Relaxed structures from a DFT study of the Ta adatom on Si-terminated C40 TaSi2(10-11)

They can include metastable forms and reference structures, such as a clean host or a free molecule. Learned potentials proposed many of the starting structures, and made any amorphous part.

A slab (Si51Ta22), relaxed in r2SCAN with the first 33 atoms held:
73
Lattice="7.1649 -7.7528 0 7.1649 7.7528 0 0 0 24" pbc="T T F"
Ta 8.359 -5.366 6.5
Si 1.253 -0.216 6.529
Si 6.03 -0.216 6.529
Si 10.806 -0.216 6.529
Ta 5.971 2.387 6.5
Ta 10.747 2.387 6.5
Si 7.165 -3.113 7.025
Si 4.777 4.639 7.025
Si 9.553 4.639 7.025
Si 3.523 -0.915 7.637
Si 8.3 -0.915 7.637
Si 13.076 -0.915 7.637
Si 5.912 -6.12 7.695
Si 3.523 1.633 7.695
Si 8.3 1.633 7.695
Si 4.777 -3.922 8.307
Si 9.553 -3.922 8.307
Si 7.165 3.831 8.307
Ta 5.971 -1.669 8.832
Ta 10.747 -1.669 8.832
Si 1.253 0.933 8.803
Si 6.03 0.933 8.803
Si 10.806 0.933 8.803
Ta 8.359 6.084 8.832
Ta 7.165 -4.621 9.415
Ta 4.777 3.132 9.415
Ta 9.553 3.132 9.415
Si 3.642 -2.423 10.027
Si 8.418 -2.423 10.027
Ta 3.583 0.179 9.999
Ta 8.359 0.179 9.999
Ta 13.136 0.179 9.999
Si 6.03 5.33 10.027
Si 2.378 2.441 10.513
Si 7.166 2.448 10.484
Si 11.947 2.441 10.496
Si 5.912 -3.112 11.14
Si 10.711 -3.108 11.138
Si 8.316 4.629 11.146
Si 1.12 -0.612 11.205
Si 5.925 -0.593 11.221
Si 10.701 -0.582 11.204
Si 7.182 -6.132 11.816
Si 4.753 1.621 11.813
Si 9.538 1.639 11.81
Ta 3.625 -3.923 12.33
Si 8.427 -1.241 12.35
Ta 5.983 3.847 12.311
Ta 8.389 -3.848 12.359
Si 3.632 -1.303 12.408
Si 6.011 6.469 12.404
Ta 2.373 0.93 12.897
Ta 7.146 0.996 12.9
Ta 11.942 0.973 12.909
Si 6.093 -4.606 13.412
Si 3.617 3.16 13.433
Si 8.388 3.2 13.414
Ta 6.002 -2.012 13.512
Ta 10.781 -2.018 13.467
Ta 8.396 5.729 13.484
Si 7.232 -7.454 13.994
Si 4.784 0.225 13.994
Si 9.608 0.257 13.997
Si 3.608 -2.667 14.691
Si 5.843 2.647 14.724
Si 6.035 5.206 14.657
Si 8.493 -2.401 14.769
Si 10.836 2.574 14.778
Ta 8.391 -4.919 14.893
Si 7.095 -0.42 15.259
Si 6.01 -5.961 15.404
Si 3.603 1.746 15.407
Si 8.16 1.714 15.463

A slab (Si51Ta22), relaxed in r2SCAN with the first 33 atoms held:
73
Lattice="7.1649 -7.7528 0 7.1649 7.7528 0 0 0 24" pbc="T T F"
Ta 8.359 -5.366 6.5
Si 1.253 -0.216 6.529
Si 6.03 -0.216 6.529
Si 10.806 -0.216 6.529
Ta 5.971 2.387 6.5
Ta 10.747 2.387 6.5
Si 7.165 -3.113 7.025
Si 4.777 4.639 7.025
Si 9.553 4.639 7.025
Si 3.523 -0.915 7.637
Si 8.3 -0.915 7.637
Si 13.076 -0.915 7.637
Si 5.912 -6.12 7.695
Si 3.523 1.633 7.695
Si 8.3 1.633 7.695
Si 4.777 -3.922 8.307
Si 9.553 -3.922 8.307
Si 7.165 3.831 8.307
Ta 5.971 -1.669 8.832
Ta 10.747 -1.669 8.832
Si 1.253 0.933 8.803
Si 6.03 0.933 8.803
Si 10.806 0.933 8.803
Ta 8.359 6.084 8.832
Ta 7.165 -4.621 9.415
Ta 4.777 3.132 9.415
Ta 9.553 3.132 9.415
Si 3.642 -2.423 10.027
Si 8.418 -2.423 10.027
Ta 3.583 0.179 9.999
Ta 8.359 0.179 9.999
Ta 13.136 0.179 9.999
Si 6.03 5.33 10.027
Si 2.394 2.445 10.495
Si 7.144 2.449 10.531
Si 11.945 2.44 10.489
Si 5.914 -3.139 11.147
Si 10.691 -3.108 11.122
Si 8.336 4.64 11.143
Si 1.158 -0.585 11.206
Si 5.893 -0.62 11.215
Si 10.684 -0.57 11.175
Si 7.14 -6.133 11.803
Si 4.804 1.643 11.821
Si 9.55 1.626 11.815
Ta 8.362 -3.928 12.319
Ta 10.764 3.853 12.304
Si 3.615 -1.282 12.418
Si 8.361 -1.315 12.388
Si 6.042 6.46 12.357
Ta 6.033 3.893 12.471
Ta 7.175 0.942 12.852
Ta 11.911 0.932 12.937
Ta 2.407 0.994 12.912
Si 5.995 -4.589 13.429
Ta 10.746 -1.963 13.439
Si 3.59 3.228 13.367
Ta 5.971 -2.043 13.49
Si 8.46 3.166 13.488
Ta 8.383 5.723 13.457
Si 7.308 -7.472 13.929
Si 9.511 0.214 13.982
Si 4.839 0.239 14.067
Si 3.604 -2.612 14.677
Si 8.369 -2.65 14.68
Si 6.298 2.349 14.734
Si 10.68 2.635 14.714
Si 8.349 -5.182 14.788
Si 12.638 -0.767 15.053
Ta 4.966 4.317 15.188
Si 3.651 1.971 15.435
Si 5.785 -6.095 15.477
Si 8.495 1.683 15.501

A slab (Si51Ta22), relaxed in r2SCAN with the first 33 atoms held:
73
Lattice="7.1649 -7.7528 0 7.1649 7.7528 0 0 0 24" pbc="T T F"
Ta 8.359 -5.366 6.5
Si 1.253 -0.216 6.529
Si 6.03 -0.216 6.529
Si 10.806 -0.216 6.529
Ta 5.971 2.387 6.5
Ta 10.747 2.387 6.5
Si 7.165 -3.113 7.025
Si 4.777 4.639 7.025
Si 9.553 4.639 7.025
Si 3.523 -0.915 7.637
Si 8.3 -0.915 7.637
Si 13.076 -0.915 7.637
Si 5.912 -6.12 7.695
Si 3.523 1.633 7.695
Si 8.3 1.633 7.695
Si 4.777 -3.922 8.307
Si 9.553 -3.922 8.307
Si 7.165 3.831 8.307
Ta 5.971 -1.669 8.832
Ta 10.747 -1.669 8.832
Si 1.253 0.933 8.803
Si 6.03 0.933 8.803
Si 10.806 0.933 8.803
Ta 8.359 6.084 8.832
Ta 7.165 -4.621 9.415
Ta 4.777 3.132 9.415
Ta 9.553 3.132 9.415
Si 3.642 -2.423 10.027
Si 8.418 -2.423 10.027
Ta 3.583 0.179 9.999
Ta 8.359 0.179 9.999
Ta 13.136 0.179 9.999
Si 6.03 5.33 10.027
Si 2.386 2.446 10.49
Si 7.166 2.448 10.492
Si 11.943 2.439 10.494
Si 10.705 -3.117 11.136
Si 8.314 4.632 11.137
Si 5.921 -3.127 11.16
Si 1.141 -0.59 11.218
Si 5.89 -0.595 11.232
Si 10.687 -0.592 11.209
Si 7.131 -6.135 11.848
Si 9.56 1.615 11.817
Si 4.76 1.651 11.811
Ta 8.381 -3.898 12.31
Ta 10.781 3.835 12.306
Ta 6.009 3.853 12.324
Si 3.62 -1.288 12.373
Si 8.364 -1.291 12.379
Si 6.014 6.489 12.408
Ta 2.367 1.012 12.918
Ta 7.182 1.005 12.854
Ta 11.917 0.971 12.933
Si 3.631 3.219 13.438
Si 6.028 -4.551 13.494
Ta 5.92 -2.011 13.518
Ta 10.763 -2.008 13.459
Si 8.451 3.175 13.457
Ta 8.4 5.723 13.474
Si 9.521 0.17 14.015
Si 7.199 -7.54 14.077
Si 5.098 0.423 14.097
Si 8.362 -2.558 14.627
Si 8.244 -5.095 14.713
Si 10.644 2.421 14.718
Si 5.978 5.186 14.652
Si 3.747 -3.042 14.814
Si 6.034 2.67 14.798
Ta 3.14 -0.67 15
Si 8.335 1.718 15.444
Si 3.403 1.866 15.403
Si 5.973 -6.013 15.461

A slab (Si51Ta22), relaxed in r2SCAN with the first 33 atoms held:
73
Lattice="7.1649 -7.7528 0 7.1649 7.7528 0 0 0 24" pbc="T T F"
Ta 8.359 -5.366 6.5
Si 1.253 -0.216 6.529
Si 6.03 -0.216 6.529
Si 10.806 -0.216 6.529
Ta 5.971 2.387 6.5
Ta 10.747 2.387 6.5
Si 7.165 -3.113 7.025
Si 4.777 4.639 7.025
Si 9.553 4.639 7.025
Si 3.523 -0.915 7.637
Si 8.3 -0.915 7.637
Si 13.076 -0.915 7.637
Si 5.912 -6.12 7.695
Si 3.523 1.633 7.695
Si 8.3 1.633 7.695
Si 4.777 -3.922 8.307
Si 9.553 -3.922 8.307
Si 7.165 3.831 8.307
Ta 5.971 -1.669 8.832
Ta 10.747 -1.669 8.832
Si 1.253 0.933 8.803
Si 6.03 0.933 8.803
Si 10.806 0.933 8.803
Ta 8.359 6.084 8.832
Ta 7.165 -4.621 9.415
Ta 4.777 3.132 9.415
Ta 9.553 3.132 9.415
Si 3.642 -2.423 10.027
Si 8.418 -2.423 10.027
Ta 3.583 0.179 9.999
Ta 8.359 0.179 9.999
Ta 13.136 0.179 9.999
Si 6.03 5.33 10.027
Si 2.382 2.445 10.495
Si 11.941 2.442 10.505
Si 7.153 2.456 10.533
Si 10.69 -3.115 11.062
Si 5.916 -3.135 11.155
Si 1.134 -0.59 11.204
Si 5.921 -0.615 11.225
Si 10.683 -0.563 11.159
Si 8.344 4.625 11.16
Si 7.155 -6.114 11.822
Si 4.853 1.63 11.844
Si 9.524 1.641 11.817
Ta 8.373 -3.885 12.35
Ta 10.781 3.838 12.344
Si 6.059 6.49 12.304
Si 3.63 -1.285 12.422
Si 8.377 -1.265 12.357
Ta 6.027 3.928 12.435
Ta 2.407 0.979 12.849
Ta 7.178 0.936 12.925
Ta 11.935 0.947 12.881
Si 3.6 3.163 13.274
Ta 10.721 -2.029 13.354
Si 5.999 -4.615 13.511
Ta 6.002 -2.064 13.5
Si 8.368 3.165 13.544
Ta 8.374 5.746 13.462
Si 4.801 0.239 14.012
Si 9.588 0.221 14
Si 7.389 -7.42 14.051
Si 3.629 -2.625 14.68
Si 10.578 2.533 14.745
Si 8.463 -5.227 14.806
Si 8.338 -2.748 14.799
Ta 12.8 -1.339 14.921
Si 4.953 3.912 15.026
Si 12.855 1.44 15.421
Si 8.345 1.632 15.454
Si 3.595 1.836 15.453
Si 10.206 -1.504 15.805

A slab (Si51Ta22), relaxed in r2SCAN with the first 33 atoms held:
73
Lattice="7.1649 -7.7528 0 7.1649 7.7528 0 0 0 24" pbc="T T F"
Ta 8.359 -5.366 6.5
Si 1.253 -0.216 6.529
Si 6.03 -0.216 6.529
Si 10.806 -0.216 6.529
Ta 5.971 2.387 6.5
Ta 10.747 2.387 6.5
Si 7.165 -3.113 7.025
Si 4.777 4.639 7.025
Si 9.553 4.639 7.025
Si 3.523 -0.915 7.637
Si 8.3 -0.915 7.637
Si 13.076 -0.915 7.637
Si 5.912 -6.12 7.695
Si 3.523 1.633 7.695
Si 8.3 1.633 7.695
Si 4.777 -3.922 8.307
Si 9.553 -3.922 8.307
Si 7.165 3.831 8.307
Ta 5.971 -1.669 8.832
Ta 10.747 -1.669 8.832
Si 1.253 0.933 8.803
Si 6.03 0.933 8.803
Si 10.806 0.933 8.803
Ta 8.359 6.084 8.832
Ta 7.165 -4.621 9.415
Ta 4.777 3.132 9.415
Ta 9.553 3.132 9.415
Si 3.642 -2.423 10.027
Si 8.418 -2.423 10.027
Ta 3.583 0.179 9.999
Ta 8.359 0.179 9.999
Ta 13.136 0.179 9.999
Si 6.03 5.33 10.027
Si 2.389 2.437 10.504
Si 7.166 2.445 10.493
Si 11.946 2.436 10.507
Si 5.919 -3.11 11.136
Si 8.32 4.63 11.146
Si 10.719 -3.114 11.154
Si 1.114 -0.605 11.204
Si 5.922 -0.577 11.203
Si 10.689 -0.588 11.226
Si 7.177 -6.144 11.81
Si 4.758 1.606 11.842
Si 9.538 1.631 11.834
Ta 3.631 -3.9 12.315
Ta 8.4 -3.892 12.333
Ta 6.001 3.836 12.318
Si 3.622 -1.287 12.402
Si 8.365 -1.262 12.374
Si 5.989 6.468 12.424
Ta 2.385 0.934 12.893
Ta 7.149 1.012 12.9
Ta 11.929 0.984 12.946
Si 6.111 -4.58 13.427
Si 8.43 3.207 13.449
Ta 5.97 -2.033 13.488
Ta 10.746 -2.031 13.509
Si 3.635 3.16 13.452
Ta 8.374 5.755 13.466
Si 7.254 -7.416 14.009
Si 4.84 0.203 14.026
Si 9.537 0.234 14.042
Si 8.349 -2.422 14.626
Si 3.573 -2.615 14.662
Si 5.945 2.599 14.746
Si 10.652 2.654 14.743
Si 6.005 5.151 14.669
Ta 8.461 -5.038 14.903
Si 5.955 -5.968 15.406
Si 3.663 1.718 15.415
Si 8.341 1.805 15.45
Si 6.45 -3.377 15.81

A slab (Si51Ta22), relaxed in r2SCAN with the first 33 atoms held:
73
Lattice="7.1649 -7.7528 0 7.1649 7.7528 0 0 0 24" pbc="T T F"
Ta 8.359 -5.366 6.5
Si 1.253 -0.216 6.529
Si 6.03 -0.216 6.529
Si 10.806 -0.216 6.529
Ta 5.971 2.387 6.5
Ta 10.747 2.387 6.5
Si 7.165 -3.113 7.025
Si 4.777 4.639 7.025
Si 9.553 4.639 7.025
Si 3.523 -0.915 7.637
Si 8.3 -0.915 7.637
Si 13.076 -0.915 7.637
Si 5.912 -6.12 7.695
Si 3.523 1.633 7.695
Si 8.3 1.633 7.695
Si 4.777 -3.922 8.307
Si 9.553 -3.922 8.307
Si 7.165 3.831 8.307
Ta 5.971 -1.669 8.832
Ta 10.747 -1.669 8.832
Si 1.253 0.933 8.803
Si 6.03 0.933 8.803
Si 10.806 0.933 8.803
Ta 8.359 6.084 8.832
Ta 7.165 -4.621 9.415
Ta 4.777 3.132 9.415
Ta 9.553 3.132 9.415
Si 3.642 -2.423 10.027
Si 8.418 -2.423 10.027
Ta 3.583 0.179 9.999
Ta 8.359 0.179 9.999
Ta 13.136 0.179 9.999
Si 6.03 5.33 10.027
Si 2.39 2.435 10.495
Si 7.16 2.437 10.513
Si 11.937 2.441 10.498
Si 5.927 -3.123 11.143
Si 10.698 -3.12 11.135
Si 1.133 -0.575 11.202
Si 5.902 -0.599 11.21
Si 10.697 -0.593 11.22
Si 8.318 4.644 11.155
Si 7.142 -6.119 11.831
Si 4.781 1.606 11.831
Si 9.537 1.598 11.826
Ta 8.404 -3.912 12.313
Ta 10.76 3.845 12.321
Ta 5.98 3.878 12.322
Si 3.63 -1.276 12.412
Si 8.407 -1.294 12.404
Si 6.023 6.509 12.369
Ta 7.15 0.943 12.934
Ta 2.36 0.962 12.928
Ta 11.917 1.008 12.913
Si 3.674 3.138 13.395
Si 8.373 3.192 13.439
Si 6.04 -4.553 13.46
Ta 6.016 -2.013 13.47
Ta 10.782 -2.038 13.472
Ta 8.41 5.756 13.518
Si 7.147 -7.497 14.043
Si 9.618 0.186 14.02
Si 4.821 0.285 14.005
Si 5.952 5.378 14.618
Si 8.284 -5.135 14.742
Si 3.698 -2.631 14.663
Si 8.4 -2.618 14.666
Si 10.702 2.602 14.745
Ta 5.931 2.718 14.91
Si 8.344 1.705 15.374
Si 3.505 1.776 15.374
Si 5.954 -5.951 15.462
Si 7.845 4.349 15.735

A slab (Si51Ta22), relaxed in r2SCAN with the first 33 atoms held:
73
Lattice="7.1649 -7.7528 0 7.1649 7.7528 0 0 0 24" pbc="T T F"
Ta 8.359 -5.366 6.5
Si 1.253 -0.216 6.529
Si 6.03 -0.216 6.529
Si 10.806 -0.216 6.529
Ta 5.971 2.387 6.5
Ta 10.747 2.387 6.5
Si 7.165 -3.113 7.025
Si 4.777 4.639 7.025
Si 9.553 4.639 7.025
Si 3.523 -0.915 7.637
Si 8.3 -0.915 7.637
Si 13.076 -0.915 7.637
Si 5.912 -6.12 7.695
Si 3.523 1.633 7.695
Si 8.3 1.633 7.695
Si 4.777 -3.922 8.307
Si 9.553 -3.922 8.307
Si 7.165 3.831 8.307
Ta 5.971 -1.669 8.832
Ta 10.747 -1.669 8.832
Si 1.253 0.933 8.803
Si 6.03 0.933 8.803
Si 10.806 0.933 8.803
Ta 8.359 6.084 8.832
Ta 7.165 -4.621 9.415
Ta 4.777 3.132 9.415
Ta 9.553 3.132 9.415
Si 3.642 -2.423 10.027
Si 8.418 -2.423 10.027
Ta 3.583 0.179 9.999
Ta 8.359 0.179 9.999
Ta 13.136 0.179 9.999
Si 6.03 5.33 10.027
Si 7.163 2.434 10.495
Si 11.932 2.441 10.514
Si 2.386 2.457 10.466
Si 10.705 -3.105 11.135
Si 8.307 4.623 11.132
Si 5.909 -3.13 11.151
Si 1.123 -0.593 11.211
Si 5.926 -0.598 11.208
Si 10.687 -0.577 11.22
Si 4.78 1.611 11.832
Si 9.539 1.614 11.844
Si 7.116 -6.135 11.864
Ta 8.389 -3.915 12.322
Ta 5.997 3.841 12.311
Ta 10.746 3.875 12.31
Si 3.633 -1.278 12.397
Si 8.395 -1.286 12.413
Si 6.011 6.487 12.413
Ta 2.385 1.012 12.857
Ta 7.142 0.973 12.911
Ta 11.904 0.988 12.979
Si 3.638 3.224 13.383
Si 8.425 3.173 13.434
Si 6.041 -4.554 13.5
Ta 6.01 -2.035 13.475
Ta 10.768 -2.003 13.474
Ta 8.367 5.734 13.45
Si 4.823 0.219 14.04
Si 7.151 -7.542 14.146
Si 9.539 0.216 14.052
Si 5.981 5.13 14.645
Si 3.667 -2.615 14.698
Si 8.405 -2.615 14.679
Si 10.647 2.651 14.738
Si 8.257 -5.17 14.795
Si 6.04 2.605 14.756
Ta 2.404 -0.212 15.181
Si 3.694 1.982 15.423
Si 5.899 -5.933 15.505
Si 8.352 1.785 15.455

A slab (Si51Ta22), relaxed in r2SCAN with the first 33 atoms held:
73
Lattice="7.1649 -7.7528 0 7.1649 7.7528 0 0 0 24" pbc="T T F"
Ta 8.359 -5.366 6.5
Si 1.253 -0.216 6.529
Si 6.03 -0.216 6.529
Si 10.806 -0.216 6.529
Ta 5.971 2.387 6.5
Ta 10.747 2.387 6.5
Si 7.165 -3.113 7.025
Si 4.777 4.639 7.025
Si 9.553 4.639 7.025
Si 3.523 -0.915 7.637
Si 8.3 -0.915 7.637
Si 13.076 -0.915 7.637
Si 5.912 -6.12 7.695
Si 3.523 1.633 7.695
Si 8.3 1.633 7.695
Si 4.777 -3.922 8.307
Si 9.553 -3.922 8.307
Si 7.165 3.831 8.307
Ta 5.971 -1.669 8.832
Ta 10.747 -1.669 8.832
Si 1.253 0.933 8.803
Si 6.03 0.933 8.803
Si 10.806 0.933 8.803
Ta 8.359 6.084 8.832
Ta 7.165 -4.621 9.415
Ta 4.777 3.132 9.415
Ta 9.553 3.132 9.415
Si 3.642 -2.423 10.027
Si 8.418 -2.423 10.027
Ta 3.583 0.179 9.999
Ta 8.359 0.179 9.999
Ta 13.136 0.179 9.999
Si 6.03 5.33 10.027
Si 2.375 2.439 10.497
Si 7.162 2.447 10.497
Si 11.941 2.446 10.514
Si 8.288 4.633 11.11
Si 5.925 -3.138 11.156
Si 10.688 -3.13 11.15
Si 1.142 -0.583 11.205
Si 5.929 -0.6 11.203
Si 10.684 -0.602 11.217
Si 4.772 1.644 11.807
Si 9.534 1.632 11.825
Si 7.131 -6.234 11.992
Ta 3.593 -3.87 12.343
Ta 8.359 -3.943 12.339
Si 3.667 -1.273 12.339
Ta 5.996 3.872 12.327
Si 8.387 -1.304 12.39
Si 6.052 6.542 12.413
Ta 2.413 0.952 12.897
Ta 7.167 1.001 12.866
Ta 11.828 0.985 12.952
Si 3.591 3.196 13.439
Si 8.397 3.2 13.407
Ta 8.419 5.75 13.418
Si 6.009 -4.621 13.53
Ta 6.023 -2.05 13.485
Ta 10.784 -2.028 13.483
Si 4.912 0.243 13.942
Si 9.495 0.196 14.011
Ta 14.163 0.175 14.528
Si 6.041 5.262 14.604
Si 8.432 -2.662 14.687
Si 3.708 -2.531 14.7
Si 8.427 -5.284 14.849
Si 6.056 2.599 14.778
Si 10.53 2.794 14.822
Si 2.218 -0.401 15.308
Si 3.587 1.637 15.438
Si 8.33 1.763 15.433
Si 12.601 1.838 15.498

A slab (Si51Ta22), relaxed in r2SCAN with the first 33 atoms held:
73
Lattice="7.1649 -7.7528 0 7.1649 7.7528 0 0 0 24" pbc="T T F"
Ta 8.359 -5.366 6.5
Si 1.253 -0.216 6.529
Si 6.03 -0.216 6.529
Si 10.806 -0.216 6.529
Ta 5.971 2.387 6.5
Ta 10.747 2.387 6.5
Si 7.165 -3.113 7.025
Si 4.777 4.639 7.025
Si 9.553 4.639 7.025
Si 3.523 -0.915 7.637
Si 8.3 -0.915 7.637
Si 13.076 -0.915 7.637
Si 5.912 -6.12 7.695
Si 3.523 1.633 7.695
Si 8.3 1.633 7.695
Si 4.777 -3.922 8.307
Si 9.553 -3.922 8.307
Si 7.165 3.831 8.307
Ta 5.971 -1.669 8.832
Ta 10.747 -1.669 8.832
Si 1.253 0.933 8.803
Si 6.03 0.933 8.803
Si 10.806 0.933 8.803
Ta 8.359 6.084 8.832
Ta 7.165 -4.621 9.415
Ta 4.777 3.132 9.415
Ta 9.553 3.132 9.415
Si 3.642 -2.423 10.027
Si 8.418 -2.423 10.027
Ta 3.583 0.179 9.999
Ta 8.359 0.179 9.999
Ta 13.136 0.179 9.999
Si 6.03 5.33 10.027
Si 2.39 2.447 10.486
Si 11.94 2.442 10.498
Si 7.155 2.466 10.518
Si 10.701 -3.103 11.105
Si 5.923 -3.151 11.158
Si 1.138 -0.585 11.207
Si 5.898 -0.629 11.216
Si 10.688 -0.579 11.192
Si 8.328 4.638 11.155
Si 7.14 -6.129 11.834
Si 4.831 1.632 11.8
Si 9.544 1.628 11.82
Ta 3.623 -3.914 12.324
Ta 8.371 -3.919 12.317
Si 6.042 6.487 12.296
Si 3.625 -1.292 12.401
Si 8.366 -1.307 12.355
Ta 6.01 3.903 12.411
Ta 7.176 0.951 12.843
Ta 11.874 0.942 12.941
Ta 2.428 0.993 12.861
Si 3.585 3.192 13.288
Ta 10.762 -2.009 13.437
Si 6.014 -4.621 13.505
Ta 5.981 -2.054 13.489
Si 8.45 3.219 13.484
Ta 8.366 5.793 13.487
Si 9.494 0.182 13.976
Si 4.853 0.253 14.031
Si 7.473 -7.311 14.101
Si 3.608 -2.597 14.678
Si 8.373 -2.581 14.652
Si 6.317 2.414 14.704
Si 10.667 2.651 14.732
Si 8.418 -5.125 14.778
Ta 13.05 -1.317 14.867
Si 4.755 4.047 15.213
Si 12.814 1.318 15.45
Si 8.466 1.722 15.496
Si 3.531 1.777 15.5

A slab (Si51Ta22), relaxed in r2SCAN with the first 33 atoms held:
73
Lattice="7.1649 -7.7528 0 7.1649 7.7528 0 0 0 24" pbc="T T F"
Ta 8.359 -5.366 6.5
Si 1.253 -0.216 6.529
Si 6.03 -0.216 6.529
Si 10.806 -0.216 6.529
Ta 5.971 2.387 6.5
Ta 10.747 2.387 6.5
Si 7.165 -3.113 7.025
Si 4.777 4.639 7.025
Si 9.553 4.639 7.025
Si 3.523 -0.915 7.637
Si 8.3 -0.915 7.637
Si 13.076 -0.915 7.637
Si 5.912 -6.12 7.695
Si 3.523 1.633 7.695
Si 8.3 1.633 7.695
Si 4.777 -3.922 8.307
Si 9.553 -3.922 8.307
Si 7.165 3.831 8.307
Ta 5.971 -1.669 8.832
Ta 10.747 -1.669 8.832
Si 1.253 0.933 8.803
Si 6.03 0.933 8.803
Si 10.806 0.933 8.803
Ta 8.359 6.084 8.832
Ta 7.165 -4.621 9.415
Ta 4.777 3.132 9.415
Ta 9.553 3.132 9.415
Si 3.642 -2.423 10.027
Si 8.418 -2.423 10.027
Ta 3.583 0.179 9.999
Ta 8.359 0.179 9.999
Ta 13.136 0.179 9.999
Si 6.03 5.33 10.027
Si 2.386 2.441 10.505
Si 7.155 2.434 10.51
Si 11.942 2.438 10.5
Si 5.928 -3.119 11.149
Si 10.697 -3.128 11.101
Si 8.324 4.632 11.145
Si 1.131 -0.577 11.206
Si 5.915 -0.588 11.224
Si 10.684 -0.555 11.18
Si 7.152 -6.125 11.841
Si 4.769 1.619 11.846
Si 9.522 1.634 11.825
Ta 3.619 -3.916 12.325
Ta 6.013 3.877 12.342
Si 6.026 6.508 12.346
Ta 8.415 -3.894 12.352
Si 3.608 -1.278 12.391
Si 8.388 -1.26 12.377
Ta 2.365 0.983 12.925
Ta 11.923 0.994 12.898
Ta 7.138 0.985 12.959
Ta 10.713 -2.008 13.405
Si 6.038 -4.563 13.457
Ta 5.989 -2.022 13.481
Si 3.681 3.189 13.478
Si 8.397 3.214 13.514
Ta 8.392 5.759 13.463
Si 4.766 0.219 14.043
Si 7.138 -7.589 14.141
Si 9.577 0.259 14.096
Si 3.643 -2.585 14.651
Ta 5.898 5.224 14.691
Si 8.327 -5.184 14.78
Si 8.319 -2.725 14.783
Si 5.939 2.587 14.778
Si 10.709 2.597 14.76
Si 5.929 -5.941 15.451
Si 3.538 1.74 15.451
Si 8.369 1.782 15.5
Si 10.184 -1.507 15.828

A slab (Si85Ta35), relaxed in r2SCAN with the first 55 atoms held:
120
Lattice="11.9415 -7.7528 0 11.9415 7.7528 0 0 0 24" pbc="T T F"
Ta 8.359 -5.366 6.5
Ta 13.136 -5.366 6.5
Si 1.253 -0.216 6.529
Si 6.03 -0.216 6.529
Si 10.806 -0.216 6.529
Si 15.583 -0.216 6.529
Si 20.36 -0.216 6.529
Ta 5.971 2.387 6.5
Ta 10.747 2.387 6.5
Ta 15.524 2.387 6.5
Si 7.165 -3.113 7.025
Si 11.941 -3.113 7.025
Si 16.718 -3.113 7.025
Si 9.553 4.639 7.025
Si 14.33 4.639 7.025
Si 3.523 -0.915 7.637
Si 8.3 -0.915 7.637
Si 13.077 -0.915 7.637
Si 17.853 -0.915 7.637
Si 10.688 6.838 7.637
Si 10.688 -6.12 7.695
Si 3.523 1.633 7.695
Si 8.3 1.633 7.695
Si 13.077 1.633 7.695
Si 17.853 1.633 7.695
Si 9.553 -3.922 8.307
Si 14.33 -3.922 8.307
Si 7.165 3.831 8.307
Si 11.941 3.831 8.307
Si 16.718 3.831 8.307
Si 13.195 -6.82 8.803
Ta 5.971 -1.669 8.832
Ta 10.747 -1.669 8.832
Ta 15.524 -1.669 8.832
Ta 20.301 -1.669 8.832
Si 6.03 0.933 8.803
Si 10.806 0.933 8.803
Si 15.583 0.933 8.803
Si 20.36 0.933 8.803
Ta 13.136 6.084 8.832
Ta 7.165 -4.621 9.415
Ta 11.941 -4.621 9.415
Ta 16.718 -4.621 9.415
Ta 9.553 3.132 9.415
Ta 14.33 3.131 9.415
Si 8.418 -2.423 10.027
Si 13.195 -2.423 10.027
Si 17.971 -2.423 10.027
Ta 3.583 0.179 9.999
Ta 8.359 0.179 9.999
Ta 13.136 0.179 9.999
Ta 17.912 0.179 9.999
Ta 22.689 0.179 9.999
Si 10.807 5.33 10.027
Si 15.583 5.33 10.027
Si 9.549 -5.314 10.5
Si 14.326 -5.314 10.5
Si 7.161 2.439 10.5
Si 11.938 2.439 10.5
Si 16.714 2.439 10.5
Si 5.927 -3.122 11.143
Si 10.703 -3.122 11.143
Si 15.48 -3.122 11.143
Si 8.315 4.63 11.143
Si 13.092 4.631 11.143
Si 1.131 -0.589 11.218
Si 5.907 -0.589 11.218
Si 10.684 -0.589 11.218
Si 15.46 -0.589 11.218
Si 20.237 -0.589 11.218
Si 11.915 -6.136 11.848
Si 4.75 1.617 11.848
Si 9.527 1.617 11.848
Si 14.303 1.617 11.848
Si 19.08 1.617 11.848
Ta 8.392 -3.904 12.307
Ta 13.169 -3.904 12.307
Ta 6.004 3.849 12.307
Ta 10.781 3.849 12.307
Ta 15.557 3.849 12.307
Si 3.613 -1.274 12.411
Si 8.39 -1.274 12.411
Si 13.166 -1.274 12.411
Si 17.943 -1.274 12.411
Si 10.778 6.478 12.411
Ta 2.356 0.984 12.929
Ta 7.133 0.984 12.929
Ta 11.909 0.984 12.929
Ta 16.686 0.984 12.929
Ta 21.462 0.984 12.929
Si 10.804 -4.56 13.449
Si 15.581 -4.56 13.449
Si 8.416 3.193 13.449
Si 13.192 3.193 13.449
Si 17.969 3.193 13.449
Ta 5.993 -2.017 13.477
Ta 10.769 -2.017 13.477
Ta 15.546 -2.017 13.477
Ta 20.323 -2.017 13.477
Ta 13.158 5.736 13.477
Si 11.939 -7.525 14.05
Si 4.774 0.228 14.05
Si 9.55 0.228 14.05
Si 14.327 0.228 14.05
Si 19.104 0.228 14.05
Si 8.393 -2.591 14.66
Si 13.17 -2.591 14.66
Si 17.946 -2.591 14.66
Si 10.781 5.162 14.66
Si 15.558 5.162 14.66
Si 8.31 -5.121 14.751
Si 13.087 -5.121 14.751
Si 5.922 2.632 14.751
Si 10.699 2.632 14.751
Si 15.475 2.632 14.751
Si 10.726 -5.95 15.431
Si 3.561 1.802 15.431
Si 8.338 1.803 15.431
Si 13.115 1.802 15.431
Si 17.891 1.802 15.431
